Relaxed structures from a DFT study of the I2 stacking fault on (0001) in a random wurtzite Al0.667Sc0.333N alloy

They can include metastable forms and reference structures, such as a clean host or a free molecule. Learned potentials proposed many of the starting structures, and made any amorphous part.

The alloy (Al48N72Sc24), relaxed in r2SCAN:
144
Lattice="9.7953 -5.6553 0 0 11.3107 0 -1.6326 -0.9426 15.2353" pbc="T T T"
Sc 4.914 2.692 0.084
Sc 6.597 5.732 0.089
Al 4.924 -2.71 0.208
Al 8.096 -2.745 0.226
Al 6.574 -0.003 0.245
Al 8.262 2.734 0.153
Al 1.691 8.482 0.2
Al 0.001 11.249 0.183
Al 3.253 -0.069 0.292
Sc 1.481 2.761 0.261
Al -0.003 5.695 0.26
Sc 3.279 5.765 0.283
N 4.945 -2.775 2.146
N 0.082 0.035 2.067
N 8.207 2.663 2.087
N 6.448 5.779 2.141
N 1.799 8.374 2.099
N 8.118 -2.634 2.151
N 6.526 -0.015 2.167
N 4.875 2.639 2.152
N 0.027 5.67 2.191
N 3.28 -0.065 2.314
N 1.446 2.77 2.447
N 3.3 5.795 2.457
Al 8.159 0.874 2.737
Sc 6.528 3.761 2.684
Sc 0.097 9.381 2.714
Sc 8.197 -4.612 2.781
Al 3.317 -2.003 2.773
Al 6.51 -1.834 2.78
Al 1.593 0.865 2.801
Al 4.957 0.874 2.796
Sc 3.27 3.73 2.827
Al -0.124 3.861 2.844
Al 1.598 6.631 2.818
Al 4.959 6.729 2.821
N 8.133 0.839 4.616
N 3.284 -2.15 4.686
N 6.49 -1.882 4.713
N 1.475 0.785 4.678
N 5.085 0.985 4.711
N 6.486 3.888 4.724
N 1.432 6.695 4.698
N 5.104 6.726 4.711
N -0.236 3.874 4.772
N 0.091 9.471 4.783
N 8.17 -4.691 4.859
N 3.379 3.706 4.89
Sc 3.292 -0.089 5.122
Sc 1.514 2.78 5.154
Sc 3.29 5.796 5.175
Al 4.95 -2.827 5.341
Al 6.614 -0.046 5.268
Al 5.018 2.823 5.294
Sc 8.158 2.8 5.307
Al -0.089 5.719 5.283
Al 6.55 5.692 5.334
Al 8.057 -2.824 5.376
Al -0.064 -0.041 5.368
Al 1.608 8.484 5.355
N 3.282 -0.118 7.164
N 6.753 -0.097 7.166
N 1.566 2.771 7.217
N 5.101 2.842 7.16
N 6.479 5.62 7.23
N 0.008 5.86 7.169
N 8.023 -2.94 7.305
N 4.917 -2.803 7.283
N -0.168 -0.101 7.252
N 3.262 5.865 7.286
N 1.603 8.547 7.292
N 8.144 2.822 7.377
Sc 3.323 3.774 7.646
Al 8.063 -4.808 7.806
Al 3.267 -1.888 7.771
Al 6.541 -1.871 7.824
Sc 4.999 0.884 7.762
Sc -0.045 3.859 7.797
Al 4.942 6.622 7.804
Al 1.604 6.687 7.784
Sc 1.588 0.837 7.88
Al 8.205 0.97 7.85
Al 6.554 3.79 7.865
Al -0.08 9.416 7.868
N 3.259 -1.694 9.633
N 8.095 -4.895 9.699
N 6.57 -1.693 9.719
N 8.173 0.966 9.745
N 3.31 3.573 9.747
N 5.027 6.525 9.682
N 1.527 6.577 9.657
N 6.474 3.731 9.775
N -0.173 9.473 9.784
N 4.941 0.958 9.859
N 0.133 3.864 9.929
N 1.589 0.904 10.036
Sc 4.894 -2.788 10.243
Sc 8.172 -2.892 10.267
Al 8.075 2.816 10.319
Sc 3.257 5.594 10.256
Sc 1.615 8.545 10.258
Al -0.14 -0.04 10.377
Al 3.348 0.023 10.396
Al 6.585 0.088 10.361
Al 1.7 2.825 10.382
Al 4.911 2.785 10.386
Al 6.511 5.562 10.358
Al -0.004 5.757 10.368
N -0.241 0.008 12.25
N 6.628 0.13 12.242
N 8.011 2.776 12.218
N 8.128 -2.984 12.322
N 4.796 -2.887 12.31
N 3.468 -0.084 12.29
N 4.896 2.82 12.315
N 1.778 2.9 12.27
N 6.414 5.591 12.296
N 0.045 5.913 12.264
N 1.779 8.51 12.326
N 3.268 5.657 12.372
Sc 1.609 0.879 12.692
Al 5.007 0.941 12.838
Sc 0.018 3.848 12.782
Al 7.996 -4.794 12.898
Al 3.316 -1.88 12.946
Sc 6.5 -1.857 12.884
Al 8.185 1.005 12.876
Al 6.503 3.713 12.858
Al 3.316 3.791 12.86
Al 4.85 6.623 12.875
Al 1.706 6.688 12.892
Sc -0.053 9.372 12.864
N 7.92 -4.824 14.826
N 4.872 -4.495 14.795
N 1.512 0.756 14.841
N 5.091 0.833 14.761
N 6.667 3.626 14.795
N 3.261 3.759 14.774
N -1.541 6.585 14.825
N 1.694 6.784 14.802
N 3.287 -1.809 14.896
N -0.078 3.829 14.91
N 6.56 -1.842 14.971
N 0.009 9.396 14.972

The alloy (Al48N72Sc24), relaxed in r2SCAN:
144
Lattice="9.7953 -5.6553 0 0 11.3107 0 0 1.8851 15.2296" pbc="T T T"
Sc 8.221 -2.744 0.108
Sc 6.553 5.529 0.104
Al 3.325 0.015 0.213
Al 6.54 0.137 0.233
Al 9.744 0.115 0.223
Al 1.644 2.761 0.165
Al 8.209 2.815 0.198
Al 0.082 11.212 0.203
Sc 4.888 -2.725 0.258
Al 4.886 2.761 0.263
Sc 3.138 5.588 0.299
Al 1.622 8.495 0.254
N 3.437 -0.088 2.113
N 9.759 0.224 2.147
N 8.164 2.806 2.134
N 1.727 2.852 2.06
N 0.02 11.145 2.13
N 8.083 -2.695 2.159
N 6.567 0.069 2.164
N 6.504 5.471 2.163
N 1.657 8.477 2.184
N 4.915 2.769 2.296
N 4.925 8.628 2.43
N 3.089 5.6 2.477
Sc 1.722 0.894 2.718
Al 9.787 3.692 2.737
Sc 8.153 6.601 2.701
Al 6.584 -1.744 2.818
Al 4.946 0.839 2.784
Al 8.143 0.998 2.778
Al 3.232 3.684 2.806
Al 6.596 3.699 2.785
Sc 0.046 3.886 2.763
Sc 4.91 6.57 2.841
Al 3.227 9.465 2.807
Al 1.512 6.689 2.861
N 9.765 3.655 4.616
N 6.729 -1.754 4.71
N 4.917 0.684 4.696
N 8.122 0.946 4.714
N 3.112 3.607 4.685
N 6.725 3.812 4.704
N 8.119 6.72 4.736
N 3.061 9.523 4.69
N 1.721 0.986 4.785
N 0.007 3.798 4.848
N 1.396 6.7 4.787
N 5.016 6.545 4.898
Sc 4.933 2.739 5.128
Sc 3.15 5.608 5.145
Sc 4.919 8.632 5.187
Al 8.181 -2.784 5.331
Al 6.582 0.002 5.347
Al 8.248 2.777 5.273
Sc 9.789 5.622 5.301
Al 6.652 5.652 5.294
Al 1.544 8.546 5.287
Al 3.24 0.001 5.355
Al 9.685 0.003 5.382
Al 1.564 2.784 5.362
N 8.113 -2.86 7.23
N 1.462 2.722 7.243
N 4.924 2.701 7.167
N 8.386 2.728 7.171
N 3.2 5.608 7.206
N 6.734 5.673 7.157
N 1.64 8.69 7.171
N 9.646 -0.113 7.315
N 6.551 0.021 7.294
N 3.237 0.058 7.292
N 4.894 8.698 7.291
N 9.778 5.648 7.374
Sc 4.956 6.606 7.642
Al 9.701 -1.985 7.805
Al 6.576 -1.866 7.814
Al 4.899 0.933 7.779
Al 8.167 0.962 7.84
Sc 3.224 3.668 7.848
Sc 6.633 3.718 7.757
Sc 1.585 6.686 7.788
Al 3.234 9.512 7.792
Al 1.558 0.93 7.862
Al 8.189 6.618 7.86
Al 0.04 9.454 7.853
N 4.887 1.118 9.644
N 9.752 -2.077 9.696
N 6.664 -1.975 9.695
N 8.184 1.149 9.749
N 4.937 6.408 9.738
N 3.15 9.387 9.666
N 0 9.451 9.747
N 1.477 0.986 9.777
N 6.565 3.807 9.842
N 8.111 6.56 9.772
N 1.747 6.681 9.92
N 3.243 3.738 9.98
Sc 9.788 -0.074 10.255
Sc 3.248 0.039 10.272
Sc 6.52 0.021 10.251
Al 9.717 5.651 10.309
Sc 4.882 8.408 10.277
Al 8.171 -2.922 10.356
Al 1.543 2.791 10.355
Al 4.979 2.859 10.371
Al 8.192 2.95 10.371
Al 3.326 5.646 10.358
Al 6.539 5.628 10.386
Al 1.607 8.571 10.369
N 1.494 2.838 12.226
N 9.665 5.624 12.202
N 3.385 5.727 12.239
N 8.111 -2.888 12.291
N 9.709 -0.174 12.312
N 6.432 -0.114 12.327
N 5.117 2.742 12.258
N 8.205 3.031 12.261
N 6.521 5.686 12.322
N 1.628 8.708 12.267
N 3.424 -0.033 12.352
N 4.875 8.438 12.403
Sc 3.311 3.737 12.748
Sc 8.1 1.029 12.816
Sc 1.605 6.634 12.761
Al 8.163 6.56 12.842
Al 9.738 -1.989 12.882
Al 6.495 -1.938 12.855
Sc 1.61 0.887 12.859
Al 4.964 0.943 12.902
Al 6.58 3.834 12.893
Al 9.789 3.864 12.879
Al 4.908 6.573 12.897
Al 3.289 9.45 12.918
N 6.52 -1.895 14.776
N 4.96 1.131 14.809
N 0.119 3.611 14.818
N 4.799 6.42 14.82
N 8.347 6.492 14.76
N 0.028 9.478 14.822
N 3.162 9.453 14.849
N 8.132 1.187 14.887
N 3.285 3.744 14.903
N 6.544 3.849 14.854
N 1.418 6.516 14.882
N 1.72 0.918 14.961

The alloy (Al48N72Sc24), relaxed in r2SCAN:
144
Lattice="9.7953 -5.6553 0 0 11.3107 0 1.6326 -0.9426 15.2369" pbc="T T T"
Sc 0.037 0.081 0.109
Sc 8.177 2.711 0.071
Al 4.957 -2.812 0.172
Al 8.173 -2.716 0.241
Al 3.282 -0.063 0.184
Al 1.559 2.915 0.196
Al 3.26 5.672 0.237
Al 1.733 8.363 0.193
Al 6.508 -0.045 0.297
Sc 4.754 2.755 0.274
Al 0.052 5.65 0.255
Sc 6.513 5.763 0.267
N 5.063 -2.918 2.077
N 3.378 0.026 2.069
N 8.142 2.64 2.136
N 1.583 3.023 2.137
N 1.68 8.294 2.118
N 9.705 -5.533 2.156
N 8.205 -2.783 2.169
N 9.808 -0.017 2.178
N 3.299 5.654 2.173
N 6.535 -0.05 2.313
N 6.556 5.796 2.442
N 4.722 2.773 2.461
Sc 3.359 -1.934 2.719
Sc 9.801 3.754 2.684
Al 1.639 6.513 2.749
Al 8.216 -4.586 2.828
Al 6.578 -1.994 2.772
Al 9.776 -1.838 2.782
Al 4.864 0.866 2.818
Al 8.229 0.875 2.788
Sc 1.677 1.04 2.761
Sc 6.546 3.735 2.831
Al 3.141 3.855 2.84
Al 4.86 6.639 2.803
N 1.606 6.489 4.625
N 8.363 -4.588 4.716
N 6.545 -2.145 4.685
N 9.755 -1.883 4.715
N 4.742 0.785 4.693
N 8.352 0.987 4.704
N 9.755 3.885 4.724
N 4.692 6.702 4.685
N 3.353 -1.839 4.787
N 1.64 0.965 4.847
N 3.028 3.874 4.773
N 6.653 3.711 4.89
Sc 6.562 -0.086 5.129
Sc 4.784 2.784 5.144
Sc 6.549 5.799 5.174
Al 9.815 -5.62 5.33
Al 8.213 -2.827 5.338
Al 9.878 -0.046 5.268
Al 8.287 2.822 5.297
Al 3.177 5.721 5.285
Sc 1.629 8.452 5.314
Al 3.198 -0.043 5.369
Al 1.524 2.828 5.373
Al 4.87 8.487 5.356
N 6.551 -0.119 7.17
N 10.015 -0.091 7.166
N 4.839 2.774 7.202
N 8.37 2.84 7.163
N 9.747 5.619 7.23
N 3.272 5.868 7.17
N 4.866 -2.764 7.294
N 8.181 -2.802 7.278
N 3.095 -0.106 7.254
N 1.489 2.716 7.304
N 6.529 5.869 7.275
N 1.613 8.479 7.391
Sc 6.591 3.779 7.639
Al 8.208 -4.687 7.8
Al 6.533 -1.893 7.772
Al 9.8 -1.864 7.818
Al 1.536 0.848 7.806
Sc 8.263 0.885 7.774
Sc 3.226 3.86 7.771
Al 4.874 6.686 7.78
Sc 4.851 0.842 7.866
Al 9.818 3.791 7.874
Al 1.669 6.626 7.86
Al 3.186 9.414 7.881
N 6.523 -1.71 9.633
N 4.805 6.564 9.647
N 8.298 -4.785 9.677
N 9.824 -1.675 9.712
N 1.58 0.77 9.698
N 6.576 3.577 9.733
N 9.732 3.735 9.792
N 1.63 6.62 9.763
N 3.096 9.464 9.81
N 8.186 0.959 9.873
N 3.41 3.869 9.89
N 4.846 0.91 10.017
Sc 8.168 -2.789 10.248
Sc 1.646 2.793 10.231
Sc 4.891 -2.793 10.26
Sc 6.536 5.587 10.27
Al 3.269 5.749 10.346
Al 1.534 8.473 10.334
Al 3.135 -0.037 10.381
Al 6.583 0.012 10.384
Al 9.825 0.095 10.385
Al 4.969 2.83 10.371
Al 8.158 2.785 10.397
Al 9.795 5.582 10.352
N 3.322 5.907 12.232
N 1.457 8.434 12.247
N 5.071 -2.879 12.332
N 8.091 -2.902 12.315
N 6.674 -0.127 12.269
N 3.039 -0.002 12.265
N 9.837 0.153 12.284
N 1.611 2.749 12.271
N 8.131 2.817 12.33
N 5.055 2.913 12.257
N 9.74 5.639 12.281
N 6.575 5.639 12.388
Sc 4.866 0.904 12.721
Al 8.158 0.924 12.847
Al 9.725 3.767 12.824
Sc 3.307 3.862 12.785
Al 1.667 6.64 12.844
Sc 3.244 9.325 12.823
Al 8.166 -4.709 12.885
Al 6.592 -1.926 12.928
Sc 9.765 -1.843 12.913
Al 1.527 0.963 12.87
Al 6.573 3.792 12.922
Al 4.993 6.618 12.916
N 9.76 3.78 14.743
N 8.226 -4.535 14.8
N 11.37 -4.496 14.789
N 8.056 0.773 14.789
N 1.815 6.492 14.767
N 6.557 -1.897 14.87
N 4.669 0.839 14.863
N 3.289 3.814 14.912
N 6.436 3.796 14.853
N 4.99 6.568 14.851
N 3.383 9.269 14.931
N 9.801 -1.8 15.021

The alloy (Al48N72Sc24), relaxed in r2SCAN:
144
Lattice="9.7953 -5.6553 0 0 11.3107 0 0 -1.8851 15.263" pbc="T T T"
Sc 6.572 3.721 0.008
Sc 8.22 -4.665 0.084
Sc 3.156 3.735 0.128
Sc 4.823 6.66 0.097
Al 6.53 -1.872 0.237
Al 9.783 -1.878 0.196
Al 3.293 -1.848 0.171
Al 4.958 0.807 0.167
Al 1.729 0.942 0.201
Al 8.181 0.86 0.174
Al 1.521 6.628 0.15
Al 0.053 9.411 0.151
N 0.045 9.451 2.047
N 9.756 -1.957 2.132
N 3.455 -1.846 2.088
N 4.99 0.79 2.122
N 8.188 0.787 2.081
N 1.798 1.056 2.134
N 6.505 3.942 2.104
N 1.575 6.474 2.069
N 8.062 -4.612 2.175
N 6.534 -1.923 2.193
N 4.833 6.585 2.237
N 3.128 3.83 2.271
Al 6.609 -0.065 2.731
Al 9.785 -0.1 2.687
Al 3.325 -0.025 2.683
Sc 4.893 2.812 2.733
Sc 8.155 2.821 2.685
Sc 1.731 8.465 2.701
Al 4.941 -2.881 2.762
Al 8.135 -2.816 2.777
Sc 0.028 0.078 2.764
Al 1.561 2.872 2.788
Al 3.177 5.673 2.765
Al 6.515 5.742 2.756
N 3.128 -0.103 4.606
N 9.78 -0.102 4.591
N 4.92 -3.022 4.704
N 8.134 -2.831 4.725
N 6.72 0.063 4.683
N 8.125 2.943 4.745
N 6.674 5.745 4.691
N 3.089 5.751 4.684
N 5.013 2.776 4.842
N 1.431 2.9 4.757
N 1.729 8.54 4.788
N 9.788 -5.638 4.861
Sc 4.932 -0.987 5.172
Sc 3.181 1.857 5.237
Al 6.572 -3.78 5.327
Al 1.59 -0.96 5.344
Al 8.25 -0.979 5.26
Al 6.642 1.897 5.31
Al 8.161 4.75 5.346
Al 1.554 4.768 5.271
Sc 4.899 4.829 5.276
Sc 0.004 7.519 5.33
Al 3.251 7.551 5.347
Al 9.703 -3.772 5.38
N 1.482 -1.031 7.241
N 4.922 -1.045 7.199
N 8.382 -1.026 7.161
N 6.721 1.912 7.186
N 8.108 4.685 7.249
N 1.64 4.92 7.17
N 9.667 -3.875 7.321
N 6.547 -3.757 7.284
N 3.225 1.843 7.274
N 3.238 7.601 7.293
N 9.772 1.888 7.4
N 4.891 4.912 7.353
Al 9.708 -5.75 7.804
Al 4.899 -2.835 7.772
Al 8.169 -2.805 7.809
Sc 6.643 -0.047 7.795
Sc 4.971 2.835 7.76
Sc 1.592 2.927 7.82
Al 6.58 5.679 7.842
Al 3.226 5.752 7.812
Sc 3.223 -0.102 7.914
Al 8.184 2.857 7.891
Al 0.036 5.686 7.856
Al 1.562 8.483 7.865
N 4.882 -2.648 9.635
N 9.749 -5.842 9.703
N 8.187 -2.619 9.704
N 3.147 5.635 9.685
N 6.664 5.573 9.723
N 9.786 0.026 9.752
N 8.101 2.8 9.817
N 1.466 8.537 9.781
N 6.567 0.032 9.89
N 4.946 2.654 9.851
N 1.766 2.927 9.947
N 3.243 -0.027 10.038
Sc 9.789 -3.826 10.237
Sc 6.528 -3.728 10.245
Al 9.714 1.879 10.326
Sc 4.879 4.679 10.336
Sc 3.239 7.602 10.285
Al 1.525 -0.977 10.384
Al 4.978 -0.931 10.399
Al 8.203 -0.854 10.388
Al 3.323 1.88 10.433
Al 8.174 4.64 10.396
Al 1.602 4.822 10.38
Al 6.549 1.843 10.458
N 1.471 -0.931 12.246
N 9.643 1.839 12.22
N 6.427 -3.874 12.297
N 9.737 -3.911 12.27
N 5.103 -1.093 12.276
N 8.217 -0.829 12.274
N 3.387 1.95 12.326
N 1.607 4.974 12.264
N 6.528 1.868 12.411
N 8.12 4.69 12.357
N 3.383 7.532 12.356
N 4.862 4.724 12.472
Sc 3.318 -0.077 12.752
Sc 1.604 2.916 12.75
Al 9.778 -5.675 12.908
Al 4.95 -2.894 12.936
Sc 8.111 -2.838 12.896
Al 6.588 -0.06 12.886
Al 9.751 0.075 12.897
Al 4.922 2.844 12.897
Al 8.164 2.807 12.858
Al 3.23 5.73 12.935
Al 6.5 5.66 12.904
Sc 1.576 8.441 12.888
N 8.34 2.777 14.734
N 6.534 -5.509 14.788
N 4.932 -2.893 14.846
N 6.563 -0.224 14.802
N 9.736 0.018 14.833
N 0.209 0.082 14.819
N 4.85 2.813 14.768
N 1.454 2.938 14.828
N 3.05 5.766 14.834
N 3.365 -0.187 14.861
N 8.156 -2.882 14.965
N 1.663 -2.808 14.976

The alloy (Al48N72Sc24), relaxed in r2SCAN:
144
Lattice="9.7953 -5.6553 0 0 11.3107 0 1.6326 0.9426 15.2534" pbc="T T T"
Sc 8.217 -4.639 0.029
Al 4.966 0.847 0.141
Al 1.69 0.938 0.132
Sc 6.616 3.638 0.118
Sc 3.253 3.741 0.103
Sc 4.812 6.682 0.108
Al 6.498 -1.855 0.232
Al 9.777 -1.825 0.192
Al 8.172 0.887 0.227
Al 1.53 6.629 0.181
Al 0.036 9.347 0.189
Al 3.207 9.419 0.174
N 1.682 1.002 2.04
N 9.69 -1.785 2.109
N 5.085 0.975 2.071
N 9.813 3.595 2.09
N 1.581 6.547 2.12
N 8.134 6.776 2.117
N 3.223 9.291 2.084
N 6.468 -1.894 2.165
N 8.176 0.914 2.184
N 3.429 3.879 2.216
N 6.615 3.613 2.254
N 4.763 6.665 2.266
Al 8.151 -2.729 2.731
Al 6.577 -0.054 2.734
Sc 3.355 -0.013 2.692
Al 4.946 2.782 2.729
Sc 9.794 5.652 2.663
Al 1.628 8.387 2.695
Al 9.769 0.006 2.756
Al 8.251 2.753 2.773
Sc 1.638 2.917 2.781
Al 3.191 5.714 2.788
Sc 6.523 5.652 2.765
Al 4.823 8.504 2.764
N 4.757 2.697 4.647
N 1.629 8.382 4.596
N 8.309 -2.731 4.665
N 6.556 -0.2 4.677
N 9.774 -0.013 4.708
N 8.372 2.88 4.716
N 9.754 5.771 4.727
N 4.743 8.58 4.68
N 3.355 0.05 4.782
N 3.063 5.739 4.763
N 1.619 2.842 4.874
N 6.645 5.612 4.875
Sc 6.572 1.833 5.174
Sc 4.808 4.674 5.229
Al 9.788 -3.734 5.341
Al 8.208 -0.951 5.314
Al 4.886 -0.929 5.34
Al 9.9 1.838 5.263
Al 8.279 4.724 5.314
Al 3.201 7.601 5.271
Sc 6.542 7.662 5.29
Sc 1.631 10.347 5.327
Al 3.212 1.856 5.357
Al 1.545 4.71 5.383
N 9.736 -3.798 7.246
N 6.558 1.776 7.199
N 10.028 1.79 7.16
N 8.361 4.74 7.188
N 3.282 7.752 7.168
N 4.873 -0.88 7.288
N 8.181 -0.932 7.272
N 3.109 1.79 7.253
N 1.506 4.605 7.323
N 4.853 4.665 7.265
N 6.529 7.744 7.366
N 1.61 10.37 7.397
Sc 6.602 5.657 7.743
Al 6.535 -0.012 7.772
Al 9.802 0.015 7.809
Al 1.541 2.732 7.808
Sc 8.283 2.776 7.779
Sc 3.227 5.755 7.814
Al 4.862 8.583 7.814
Al 8.216 -2.801 7.85
Al 3.193 -0.005 7.869
Sc 4.856 2.723 7.909
Al 9.819 5.686 7.892
Al 1.675 8.512 7.851
N 6.516 0.175 9.633
N 8.301 -2.904 9.734
N 9.817 0.204 9.699
N 1.581 2.645 9.71
N 1.626 8.509 9.745
N 4.779 8.464 9.686
N 3.096 0.051 9.787
N 6.581 5.478 9.835
N 9.738 5.631 9.813
N 8.199 2.856 9.875
N 3.406 5.752 9.941
N 4.875 2.804 10.043
Sc 1.629 4.666 10.237
Sc 4.872 -0.881 10.286
Sc 8.159 -0.896 10.26
Sc 6.513 7.501 10.323
Al 1.546 10.358 10.329
Al 9.805 -3.846 10.406
Al 3.154 1.852 10.38
Al 6.613 1.894 10.391
Al 9.836 1.971 10.372
Al 4.963 4.714 10.437
Al 8.186 4.67 10.44
Al 3.233 7.644 10.373
N 3.093 1.901 12.244
N 9.851 1.999 12.249
N 1.468 10.314 12.225
N 8.048 -1.031 12.315
N 6.733 1.733 12.269
N 1.571 4.599 12.271
N 5.041 4.791 12.345
N 3.234 7.792 12.252
N 9.748 -3.794 12.38
N 5.008 -0.954 12.355
N 8.173 4.692 12.38
N 6.498 7.548 12.459
Sc 4.947 2.752 12.726
Sc 3.247 5.747 12.768
Al 8.118 -2.815 12.899
Sc 3.191 -0.048 12.871
Sc 9.733 0.013 12.904
Al 1.611 2.831 12.889
Al 8.228 2.774 12.859
Al 9.787 5.619 12.884
Al 6.599 5.673 12.906
Al 1.585 8.544 12.893
Al 4.858 8.546 12.912
Al 6.56 -0.061 12.953
N 8.144 -2.659 14.778
N 4.98 2.635 14.831
N 8.209 2.59 14.753
N 11.365 2.808 14.826
N 1.826 2.953 14.787
N 9.962 5.582 14.779
N 6.595 5.651 14.787
N 4.671 8.569 14.795
N 6.505 -0.057 14.881
N 3.134 5.764 14.859
N 3.236 -0.001 14.953
N 9.764 -0.015 14.979

The alloy (Al48N72Sc24), relaxed in r2SCAN:
144
Lattice="9.7953 -5.6553 0 0 11.3107 0 -1.6326 0.9426 15.2485" pbc="T T T"
Sc 8.267 -4.667 0.013
Sc 6.595 3.622 0.059
Sc 3.238 3.68 0.122
Al 6.503 -1.833 0.215
Al 4.92 0.815 0.196
Al 1.73 0.93 0.193
Al 8.16 0.867 0.218
Al 0.072 3.841 0.214
Al 1.508 6.686 0.191
Al -0.002 9.358 0.2
Al 3.198 9.454 0.226
N 8.225 -4.677 2.092
N 6.405 -1.781 2.116
N 8.124 0.877 2.139
N 1.815 0.996 2.11
N 0.185 3.873 2.148
N 1.482 6.687 2.146
N 4.841 6.79 2.107
N -0.062 9.273 2.096
N 4.917 0.898 2.171
N 6.559 3.594 2.154
N 3.207 9.428 2.16
N 3.343 3.62 2.252
Al 4.874 -2.726 2.736
Sc 8.181 -2.729 2.743
Sc 0.102 -0.034 2.713
Al 3.315 -0.049 2.736
Al 8.157 2.715 2.725
Al 1.676 2.795 2.738
Sc 3.233 5.665 2.727
Sc 6.502 5.66 2.67
Al 1.56 8.497 2.735
Al 6.504 0.004 2.763
Al 4.974 2.747 2.769
Al -0.051 5.708 2.755
N 1.479 2.71 4.649
N 8.162 2.713 4.62
N 5.043 -2.728 4.668
N 3.292 -0.206 4.681
N 6.513 -0.012 4.712
N 5.089 2.87 4.726
N -0.176 5.729 4.73
N 6.472 5.774 4.734
N 1.486 8.561 4.657
N 8.149 -2.809 4.846
N 0.094 0.038 4.799
N 3.368 5.616 4.842
Sc 3.292 1.827 5.174
Sc 1.554 4.674 5.247
Al 6.524 -3.729 5.333
Al 4.947 -0.952 5.317
Al 6.627 1.836 5.271
Al -0.061 1.856 5.347
Al 4.996 4.725 5.307
Sc 8.148 4.689 5.319
Al -0.055 7.59 5.268
Sc 3.285 7.657 5.29
Al 1.625 10.365 5.339
Al 8.086 -0.945 5.366
N -0.162 1.792 7.243
N 3.284 1.773 7.2
N 6.757 1.789 7.166
N 5.082 4.747 7.185
N 6.472 7.518 7.244
N 0.023 7.743 7.167
N 8.043 -1.048 7.307
N 1.609 -0.891 7.286
N 4.919 -0.933 7.276
N 1.594 4.671 7.283
N 8.133 4.711 7.389
N 3.266 7.743 7.366
Al 8.071 -2.919 7.804
Al 3.269 -0.016 7.769
Al 6.542 0.013 7.807
Sc 5.011 2.778 7.77
Al 8.205 2.854 7.845
Sc 3.337 5.666 7.77
Sc -0.037 5.754 7.827
Al 1.601 8.576 7.82
Al 4.95 -2.801 7.854
Sc 1.585 2.72 7.906
Al 6.548 5.687 7.885
Al -0.076 11.304 7.85
N 3.25 0.172 9.629
N 8.112 -3.003 9.705
N 5.032 -2.905 9.742
N 6.56 0.199 9.7
N 8.156 2.852 9.741
N 1.519 8.462 9.694
N 6.468 5.632 9.813
N -0.173 11.364 9.765
N 4.934 2.857 9.868
N 3.316 5.491 9.859
N 0.14 5.756 9.948
N 1.607 2.805 10.037
Sc 8.164 -0.989 10.253
Sc 1.599 -0.875 10.278
Sc 4.896 -0.89 10.261
Al 8.079 4.705 10.318
Al -0.115 1.848 10.372
Al 3.346 1.893 10.38
Al 6.569 1.969 10.37
Al 1.695 4.714 10.438
Al 4.919 4.666 10.448
Sc 3.247 7.51 10.358
Al 6.545 7.468 10.403
Al -0.033 7.649 10.376
N -0.171 1.89 12.233
N 8.003 4.661 12.211
N 8.121 -1.054 12.29
N 4.79 -1.021 12.318
N 1.732 -0.939 12.345
N 3.462 1.727 12.252
N 6.579 1.992 12.252
N 1.771 4.786 12.341
N -0.034 7.804 12.255
N 4.898 4.682 12.395
N 6.5 7.521 12.376
N 3.233 7.562 12.513
Sc 1.681 2.742 12.713
Sc -0.002 5.764 12.78
Al 4.886 -2.803 12.898
Al 8.169 -2.821 12.903
Al 3.288 -0.057 12.948
Sc 6.485 0.004 12.921
Al 4.946 2.747 12.866
Al 8.105 2.896 12.887
Al 6.522 5.617 12.863
Al 3.317 5.664 12.918
Al 1.572 8.577 12.924
Sc -0.081 11.267 12.899
N 6.684 5.574 14.738
N 4.945 -2.645 14.771
N 4.909 2.541 14.768
N 1.719 2.607 14.803
N 8.072 2.824 14.814
N -1.383 2.959 14.812
N 3.288 5.638 14.801
N 1.385 8.621 14.811
N 3.228 -0.067 14.869
N -0.081 5.816 14.87
N 6.557 -0.044 15.003
N -0.051 11.32 14.992
Sc 3.199 7.66 15.246
